Relaxed structures: ZrSeS on PtS2

In the stack, the two sheets are strained by up to about 3% to share a cell.

The stack (Pt13S38Se12Zr12), relaxed in r2SCAN+rVV10:
75
Lattice="12.8277 0 0 6.4138 11.1091 0 0 0 22.8082" pbc="T T F"
S 7.399 0.285 7.016
S 3.947 1.141 7.017
S 13.321 1.994 7.017
S 9.867 2.848 7.017
S 6.414 3.703 7.017
S 2.961 4.559 7.017
S 12.335 5.412 7.017
S 8.881 6.265 7.016
S 5.428 7.121 7.017
S 14.8 7.976 7.017
S 11.347 8.83 7.017
S 7.894 9.685 7.017
S 17.267 10.539 7.017
Pt -0.001 0 8.244
Pt 9.373 0.855 8.246
Pt 5.921 1.71 8.248
Pt 2.467 2.565 8.246
Pt 11.842 3.419 8.247
Pt 8.387 4.272 8.247
Pt 4.934 5.127 8.247
Pt 14.307 5.982 8.249
Pt 10.856 6.836 8.248
Pt 7.401 7.69 8.245
Pt 16.773 8.545 8.246
Pt 13.32 9.399 8.248
Pt 9.867 10.254 8.245
S 1.97 0.573 9.466
S 11.342 1.421 9.47
S 7.893 2.278 9.478
S 4.44 3.135 9.477
S 13.811 3.988 9.476
S 10.361 4.843 9.477
S 6.912 5.696 9.474
S 16.283 6.549 9.475
S 12.828 7.408 9.479
S 9.377 8.264 9.47
S 5.923 9.112 9.465
S 15.294 9.967 9.475
S 11.841 10.828 9.475
S 2.452 0.167 12.795
S 8.862 0.173 12.786
S 5.657 2.02 12.784
S 12.073 2.023 12.792
S 2.451 3.873 12.787
S 8.86 3.873 12.785
S 5.652 5.724 12.787
S 12.07 5.723 12.783
S 8.859 7.572 12.793
S 15.274 7.578 12.786
S 5.653 9.43 12.798
S 12.068 9.426 12.787
Zr 0.31 0.17 14.19
Zr 6.724 0.17 14.19
Zr 3.517 2.021 14.188
Zr 9.931 2.022 14.188
Zr 6.724 3.873 14.189
Zr 13.138 3.873 14.189
Zr 3.517 5.724 14.191
Zr 9.93 5.724 14.19
Zr 6.724 7.576 14.188
Zr 13.138 7.576 14.188
Zr 9.931 9.428 14.189
Zr 16.345 9.428 14.189
Se 4.587 0.17 15.821
Se 10.999 0.171 15.821
Se 1.38 2.022 15.821
Se 7.793 2.022 15.821
Se 4.586 3.873 15.821
Se 10.999 3.874 15.821
Se 7.792 5.724 15.821
Se 14.206 5.724 15.821
Se 4.585 7.575 15.821
Se 11 7.576 15.821
Se 7.793 9.428 15.821
Se 14.207 9.428 15.821
